Relaxed crystal structures

Hf2AlC (P63/mmc), relaxed in r2SCAN+rVV10:
{"group": "P6_3/mmc", "cell": {"a": 3.257, "c": 14.309}, "sites": [["Hf", "4f", "1/3", "2/3", 0.5872], ["Al", "2c", "1/3", "2/3", 0.25], ["C", "2a", 0, 0, 0]]}

Hf4ZrC5 (I4/m), relaxed in r2SCAN+rVV10:
{"group": "I4/m", "cell": {"a": 7.345, "c": 4.646}, "sites": [["Hf", "8h", 0.1998, 0.3997, 0], ["Zr", "2a", 0, 0, 0], ["C", "2b", 0, 0, 0.5], ["C", "8h", 0.1007, 0.6983, 0]]}

Hf3AlC (Cmcm), relaxed in r2SCAN+rVV10:
{"group": "Cmcm", "cell": {"a": 3.338, "b": 11.44, "c": 8.986}, "sites": [["Hf", "4c", 0, 0.0414, 0.25], ["Hf", "8f", 0, 0.3709, 0.0403], ["Al", "4c", 0, 0.7493, 0.25], ["C", "4a", 0, 0, 0]]}

Hf4AlC2 (Cmcm), relaxed in r2SCAN+rVV10:
{"group": "Cmcm", "cell": {"a": 3.361, "b": 11.22, "c": 11.755}, "sites": [["Hf", "4a", 0, 0, 0], ["Hf", "4c", 0, 0.4181, 0.25], ["Hf", "8f", 0, 0.2608, 0.6057], ["Al", "4c", 0, 0.1094, 0.25], ["C", "8f", 0, 0.3644, 0.0595]]}

Hf4AlC2 (P63/mmc), relaxed in r2SCAN+rVV10:
{"group": "P6_3/mmc", "cell": {"a": 3.263, "c": 24.767}, "sites": [["Hf", "4f", "1/3", "2/3", 0.055], ["Hf", "4e", 0, 0, 0.1558], ["Al", "2c", "1/3", "2/3", 0.25], ["C", "4f", "2/3", "1/3", 0.1059]]}

Hf5Al2C3 (R-3m), relaxed in r2SCAN+rVV10:
{"group": "R-3m", "cell": {"a": 3.268, "c": 50.824}, "sites": [["Hf", "3a", 0, 0, 0], ["Hf", "6c", 0, 0, 0.1912], ["Hf", "6c", 0, 0, 0.2829], ["Al", "6c", 0, 0, 0.0965], ["C", "3b", 0, 0, 0.5], ["C", "6c", 0, 0, 0.3605]]}

Hf5Al2C3 (R-3m), relaxed in PBEsol:
{"group": "R-3m", "cell": {"a": 3.254, "c": 50.686}, "sites": [["Hf", "3a", 0, 0, 0], ["Hf", "6c", 0, 0, 0.1911], ["Hf", "6c", 0, 0, 0.2831], ["Al", "6c", 0, 0, 0.0964], ["C", "3b", 0, 0, 0.5], ["C", "6c", 0, 0, 0.3605]]}

Hf3C2As (P63/mmc), relaxed in r2SCAN+rVV10:
{"group": "P6_3/mmc", "cell": {"a": 3.38, "c": 17.654}, "sites": [["Hf", "2a", 0, 0, 0], ["Hf", "4f", "1/3", "2/3", 0.1432], ["C", "4f", "1/3", "2/3", 0.5771], ["As", "2b", 0, 0, 0.25]]}
